Relaxed surfaces of ScWO4 (Cmmm)

Miller indices refer to the conventional cell with roughly a = 6.6 Å, b = 6.8 Å, c = 3.2 Å. A slab's termination, or an adsorbate's site, needn't be the most stable one. Unless it was free, the lattice is the bulk crystal's, which may come from another functional.

A (111) slab with OH added as an adsorbate (1 H, 25 O, 6 Sc and 6 W atoms, net moment 1 μB), relaxed in r2SCAN+U with the first 12 atoms held:
38
Lattice="5.6732 0 0 -0.1899 9.3715 0 0 0 21.8371" pbc="T T F"
O 1.668 1.069 6.302
O 4.429 1.49 6.27
O 1.572 5.757 6.303
O 4.334 6.173 6.268
Sc 0.052 0.02 7.095
W 2.931 2.097 7.089
Sc -0.042 4.708 7.093
W 2.838 6.783 7.089
O 3.873 3.729 7.746
O 3.777 8.415 7.742
O 1.136 3.2 7.884
O 1.04 7.887 7.886
O 5.586 0.93 8.894
O 2.65 1.517 8.915
O 5.495 5.598 8.903
O 2.591 6.172 8.913
W 0.903 6.99 9.647
Sc 3.668 9.356 9.649
W 0.944 2.331 9.687
Sc 3.804 4.578 9.674
O 2.039 3.719 10.425
O 4.912 7.836 10.404
O 1.982 8.371 10.436
O 4.97 3.094 10.529
O 3.783 0.879 11.536
O 0.85 1.402 11.475
O 0.747 6.141 11.454
O 3.686 5.619 11.558
Sc 1.916 4.653 12.195
W 4.618 7.196 12.204
Sc 1.872 9.257 12.232
W 4.823 2.351 12.437
O 3.338 3.207 12.91
O 0.349 3.611 12.963
O 0.203 8.247 13.036
O 3.149 7.825 13.079
H 5.296 0.243 13.735
O 5.091 1.197 13.879

A (111) slab with O added as an adsorbate (25 O, 6 Sc and 6 W atoms, net moment 2 μB), relaxed in r2SCAN+U with the first 12 atoms held:
37
Lattice="5.6732 0 0 -0.1899 9.3715 0 0 0 21.8371" pbc="T T F"
O 1.668 1.069 6.302
O 4.429 1.49 6.27
O 1.572 5.757 6.303
O 4.334 6.173 6.268
Sc 0.052 0.02 7.095
W 2.931 2.097 7.089
Sc -0.042 4.708 7.093
W 2.838 6.783 7.089
O 3.873 3.729 7.746
O 3.777 8.415 7.742
O 1.136 3.2 7.884
O 1.04 7.887 7.886
O 5.472 5.617 8.812
O 5.638 0.942 8.855
O 2.644 1.492 8.906
O 2.597 6.143 8.886
Sc 3.883 0.004 9.638
Sc 3.855 4.68 9.629
W 0.944 7.014 9.633
W 0.946 2.388 9.661
O 5.127 3.19 10.27
O 2.167 3.671 10.378
O 4.958 7.886 10.368
O 2.089 8.435 10.455
O 0.974 6.081 11.231
O 0.974 1.424 11.319
O 3.921 0.921 11.526
O 3.829 5.6 11.551
Sc 2.087 4.527 12.205
W 4.685 7.229 12.155
Sc 1.952 9.239 12.238
W 4.909 2.237 12.58
O 0.451 3.609 12.789
O 0.389 8.117 12.926
O 3.416 3.166 12.991
O 3.277 7.855 13.078
O 5.23 1.303 13.967

A (111) slab with O added as an adsorbate (25 O, 6 Sc and 6 W atoms), relaxed in r2SCAN+U with the first 12 atoms held:
37
Lattice="5.6732 0 0 -0.1899 9.3715 0 0 0 21.8371" pbc="T T F"
O 1.668 1.069 6.302
O 4.429 1.49 6.27
O 1.572 5.757 6.303
O 4.334 6.173 6.268
Sc 0.052 0.02 7.095
W 2.931 2.097 7.089
Sc -0.042 4.708 7.093
W 2.838 6.783 7.089
O 3.873 3.729 7.746
O 3.777 8.415 7.742
O 1.136 3.2 7.884
O 1.04 7.887 7.886
O 5.59 0.906 8.894
O 2.643 1.508 8.893
O 5.458 5.644 8.891
O 2.592 6.177 8.933
W 0.946 6.968 9.641
Sc 3.816 0.045 9.655
W 0.915 2.342 9.687
Sc 3.833 4.516 9.684
O 2.092 3.654 10.434
O 5 3.108 10.463
O 4.877 7.89 10.466
O 1.925 8.382 10.458
O 0.801 6.012 11.383
O 3.724 0.88 11.522
O 0.802 1.36 11.479
O 3.832 5.516 11.699
W 4.761 7.103 12.113
Sc 1.956 4.459 12.273
Sc 1.836 9.304 12.268
W 4.839 2.216 12.579
O 3.37 7.879 12.878
O 3.304 3.095 13.002
O 0.344 3.594 12.962
O 0.407 7.899 13.056
O 5.136 1.173 13.905

A (111) slab with O added as an adsorbate (25 O, 6 Sc and 6 W atoms), relaxed in r2SCAN+U with the first 12 atoms held:
37
Lattice="5.6732 0 0 -0.1899 9.3715 0 0 0 21.8371" pbc="T T F"
O 1.668 1.069 6.302
O 4.429 1.49 6.27
O 1.572 5.757 6.303
O 4.334 6.173 6.268
Sc 0.052 0.02 7.095
W 2.931 2.097 7.089
Sc -0.042 4.708 7.093
W 2.838 6.783 7.089
O 3.873 3.729 7.746
O 3.777 8.415 7.742
O 1.136 3.2 7.884
O 1.04 7.887 7.886
O 5.628 0.907 8.883
O 2.676 1.507 8.893
O 5.487 5.645 8.854
O 2.559 6.16 8.927
W 0.935 6.996 9.649
Sc 3.884 0.053 9.674
W 0.947 2.357 9.68
Sc 3.858 4.538 9.676
O 4.969 7.834 10.319
O 5.023 3.111 10.441
O 2.136 3.637 10.438
O 1.984 8.409 10.41
O 1.025 6.043 11.182
O 0.843 1.387 11.474
O 3.804 5.604 11.547
O 3.816 0.829 11.573
W 4.56 7.241 12.164
Sc 2.071 4.465 12.271
Sc 1.851 9.301 12.262
W 4.932 2.235 12.574
O 0.404 3.653 12.9
O 0.321 8.05 12.89
O 3.38 3.117 12.975
O 3.172 7.83 13.107
O 5.257 1.258 13.939

A (111) slab (24 O, 6 Sc and 6 W atoms), relaxed in r2SCAN+U with the first 12 atoms held:
36
Lattice="5.6732 0 0 -0.1899 9.3715 0 0 0 21.8371" pbc="T T F"
O 1.668 1.069 6.302
O 4.429 1.49 6.27
O 1.572 5.757 6.303
O 4.334 6.173 6.268
Sc 0.052 0.02 7.095
W 2.931 2.097 7.089
Sc -0.042 4.708 7.093
W 2.838 6.783 7.089
O 3.873 3.729 7.746
O 3.777 8.415 7.742
O 1.136 3.2 7.884
O 1.04 7.887 7.886
O 5.592 0.904 8.891
O 2.65 1.507 8.893
O 5.445 5.643 8.899
O 2.577 6.175 8.933
Sc 3.823 0.038 9.658
W 0.945 2.318 9.693
Sc 3.788 4.553 9.666
W 0.931 6.972 9.651
O 4.988 3.103 10.394
O 1.915 8.383 10.442
O 2.092 3.657 10.465
O 4.865 7.886 10.472
O 0.789 6.032 11.408
O 3.659 0.919 11.485
O 0.797 1.399 11.478
O 3.813 5.521 11.739
W 4.749 7.117 12.131
Sc 1.817 9.358 12.228
W 4.648 2.509 12.337
Sc 1.92 4.428 12.331
O 3.359 7.914 12.876
O 0.267 3.68 13.021
O 0.371 7.962 13.076
O 3.153 3.019 13.242

A (111) slab with O2H added as an adsorbate (1 H, 26 O, 6 Sc and 6 W atoms, net moment 1 μB), relaxed in r2SCAN+U with the first 12 atoms held:
39
Lattice="5.6732 0 0 -0.1899 9.3715 0 0 0 21.8371" pbc="T T F"
O 1.668 1.069 6.302
O 4.429 1.49 6.27
O 1.572 5.757 6.303
O 4.334 6.173 6.268
Sc 0.052 0.02 7.095
W 2.931 2.097 7.089
Sc -0.042 4.708 7.093
W 2.838 6.783 7.089
O 3.873 3.729 7.746
O 3.777 8.415 7.742
O 1.136 3.2 7.884
O 1.04 7.887 7.886
O 5.586 0.928 8.891
O 2.656 1.52 8.922
O 5.494 5.605 8.901
O 2.599 6.178 8.912
W 0.908 6.99 9.641
Sc 3.672 9.352 9.639
W 0.929 2.34 9.692
Sc 3.808 4.554 9.673
O 2.018 3.741 10.391
O 4.933 7.854 10.403
O 1.996 8.367 10.45
O 4.977 3.107 10.543
O 0.722 6.126 11.442
O 0.857 1.407 11.483
O 3.649 5.663 11.532
O 3.867 0.824 11.592
Sc 1.884 4.634 12.182
W 4.605 7.174 12.181
Sc 1.897 9.244 12.248
W 4.836 2.304 12.494
O 3.365 3.292 12.718
O 0.384 3.539 13.022
O 0.24 8.2 13.032
O 3.185 7.844 13.111
H 5.521 0.018 13.775
O 5.627 0.994 14.066
O 4.309 1.576 14.225

A (111) slab with O2H added as an adsorbate (1 H, 26 O, 6 Sc and 6 W atoms, net moment 1 μB), relaxed in r2SCAN+U with the first 12 atoms held:
39
Lattice="5.6732 0 0 -0.1899 9.3715 0 0 0 21.8371" pbc="T T F"
O 1.668 1.069 6.302
O 4.429 1.49 6.27
O 1.572 5.757 6.303
O 4.334 6.173 6.268
Sc 0.052 0.02 7.095
W 2.931 2.097 7.089
Sc -0.042 4.708 7.093
W 2.838 6.783 7.089
O 3.873 3.729 7.746
O 3.777 8.415 7.742
O 1.136 3.2 7.884
O 1.04 7.887 7.886
O 5.564 0.934 8.898
O 2.649 1.496 8.913
O 5.491 5.607 8.882
O 2.585 6.176 8.914
W 0.965 2.318 9.669
Sc 3.811 4.617 9.67
W 0.906 7.002 9.66
Sc 3.656 9.328 9.674
O 2.063 3.686 10.424
O 4.896 7.817 10.419
O 4.984 3.113 10.532
O 1.964 8.36 10.476
O 0.846 1.373 11.439
O 0.729 6.063 11.406
O 3.788 0.862 11.597
O 3.674 5.591 11.554
Sc 1.937 4.648 12.183
W 4.629 7.18 12.23
Sc 1.831 9.269 12.326
W 4.853 2.364 12.363
O 3.379 3.168 12.937
O 0.392 3.577 12.962
O 3.161 7.815 13.095
O 0.289 8.05 13.065
O 5.294 1.196 13.878
O 1.031 1.081 14.188
H 0.96 0.427 14.9

A (111) slab with O2H added as an adsorbate (1 H, 26 O, 6 Sc and 6 W atoms, net moment 1 μB), relaxed in r2SCAN+U with the first 12 atoms held:
39
Lattice="5.6732 0 0 -0.1899 9.3715 0 0 0 21.8371" pbc="T T F"
O 1.668 1.069 6.302
O 4.429 1.49 6.27
O 1.572 5.757 6.303
O 4.334 6.173 6.268
Sc 0.052 0.02 7.095
W 2.931 2.097 7.089
Sc -0.042 4.708 7.093
W 2.838 6.783 7.089
O 3.873 3.729 7.746
O 3.777 8.415 7.742
O 1.136 3.2 7.884
O 1.04 7.887 7.886
O 5.563 0.933 8.901
O 2.648 1.494 8.913
O 5.49 5.608 8.881
O 2.585 6.177 8.916
W 0.965 2.317 9.668
Sc 3.81 4.62 9.667
W 0.907 7.004 9.66
Sc 3.652 9.327 9.678
O 2.067 3.684 10.421
O 4.892 7.816 10.416
O 4.985 3.116 10.531
O 1.962 8.356 10.484
O 0.85 1.377 11.442
O 0.721 6.055 11.399
O 3.791 0.865 11.602
O 3.668 5.593 11.56
Sc 1.924 4.642 12.18
W 4.622 7.176 12.223
Sc 1.818 9.266 12.346
W 4.847 2.367 12.359
O 3.373 3.168 12.935
O 0.383 3.586 12.965
O 3.166 7.824 13.103
O 0.295 8.04 13.05
O 5.308 1.211 13.881
O 1.049 1.113 14.185
H 0.985 0.587 14.996

A (111) slab with O2H added as an adsorbate (1 H, 26 O, 6 Sc and 6 W atoms, net moment 1 μB), relaxed in r2SCAN+U with the first 12 atoms held:
39
Lattice="5.6732 0 0 -0.1899 9.3715 0 0 0 21.8371" pbc="T T F"
O 1.668 1.069 6.302
O 4.429 1.49 6.27
O 1.572 5.757 6.303
O 4.334 6.173 6.268
Sc 0.052 0.02 7.095
W 2.931 2.097 7.089
Sc -0.042 4.708 7.093
W 2.838 6.783 7.089
O 3.873 3.729 7.746
O 3.777 8.415 7.742
O 1.136 3.2 7.884
O 1.04 7.887 7.886
O 5.578 0.925 8.903
O 2.646 1.502 8.914
O 5.502 5.609 8.89
O 2.586 6.185 8.911
W 0.954 2.321 9.681
Sc 3.805 4.609 9.666
W 0.906 7.013 9.652
Sc 3.653 9.331 9.656
O 2.031 3.714 10.412
O 4.896 7.819 10.397
O 4.972 3.113 10.51
O 1.972 8.359 10.493
O 0.699 6.097 11.434
O 3.816 0.862 11.539
O 0.856 1.388 11.497
O 3.663 5.603 11.515
Sc 1.918 4.674 12.174
W 4.649 7.177 12.207
Sc 1.901 9.292 12.328
W 4.812 2.374 12.377
O 3.339 3.243 12.819
O 0.393 3.516 13.006
O 0.229 8.197 13.022
O 3.136 7.689 13.098
O 4.834 1.304 14.003
O 3.581 0.633 14.255
H 3.692 9.073 14.291

A (111) slab with O2H added as an adsorbate (1 H, 26 O, 6 Sc and 6 W atoms, net moment 1 μB), relaxed in r2SCAN+U with the first 12 atoms held:
39
Lattice="5.6732 0 0 -0.1899 9.3715 0 0 0 21.8371" pbc="T T F"
O 1.668 1.069 6.302
O 4.429 1.49 6.27
O 1.572 5.757 6.303
O 4.334 6.173 6.268
Sc 0.052 0.02 7.095
W 2.931 2.097 7.089
Sc -0.042 4.708 7.093
W 2.838 6.783 7.089
O 3.873 3.729 7.746
O 3.777 8.415 7.742
O 1.136 3.2 7.884
O 1.04 7.887 7.886
O 5.547 0.94 8.891
O 2.649 1.49 8.916
O 5.493 5.607 8.882
O 2.586 6.178 8.915
W 0.97 2.309 9.67
Sc 3.812 4.619 9.667
W 0.908 7.008 9.663
Sc 3.647 9.311 9.668
O 2.069 3.678 10.426
O 4.888 7.812 10.417
O 1.959 8.357 10.486
O 4.994 3.122 10.556
O 0.85 1.348 11.403
O 0.721 6.054 11.404
O 3.676 5.577 11.546
O 3.798 0.86 11.629
Sc 1.933 4.657 12.177
W 4.624 7.169 12.228
W 4.834 2.337 12.349
Sc 1.8 9.249 12.385
O 3.392 3.169 12.974
O 0.462 3.509 12.985
O 3.146 7.793 13.072
O 0.279 8.048 13.056
O 5.418 1.207 13.839
H 1.342 2.203 13.915
O 1.159 1.244 14.089

A (111) slab (24 O, 6 Sc and 6 W atoms), relaxed in r2SCAN+U with the first 12 atoms held:
36
Lattice="5.6732 0 0 -0.1899 9.3715 0 0 0 21.8371" pbc="T T F"
O 1.668 1.069 6.302
O 4.429 1.49 6.27
O 1.572 5.757 6.303
O 4.334 6.173 6.268
Sc 0.052 0.02 7.095
W 2.931 2.097 7.089
Sc -0.042 4.708 7.093
W 2.838 6.783 7.089
O 3.873 3.729 7.746
O 3.777 8.415 7.742
O 1.136 3.2 7.884
O 1.04 7.887 7.886
O 5.58 0.921 8.892
O 2.665 1.496 8.915
O 5.486 5.608 8.892
O 2.571 6.183 8.916
W 0.983 2.306 9.668
Sc 3.772 4.648 9.667
W 0.888 6.992 9.669
Sc 3.677 9.335 9.669
O 4.974 3.118 10.422
O 2.058 3.69 10.445
O 4.879 7.804 10.422
O 1.962 8.377 10.445
O 0.828 1.41 11.45
O 0.736 6.098 11.451
O 3.764 0.887 11.591
O 3.67 5.572 11.591
W 4.707 2.517 12.248
Sc 1.914 4.594 12.242
W 4.612 7.203 12.249
Sc 1.817 9.28 12.241
O 0.299 3.544 13.033
O 0.202 8.233 13.033
O 3.212 3.127 13.07
O 3.116 7.812 13.069
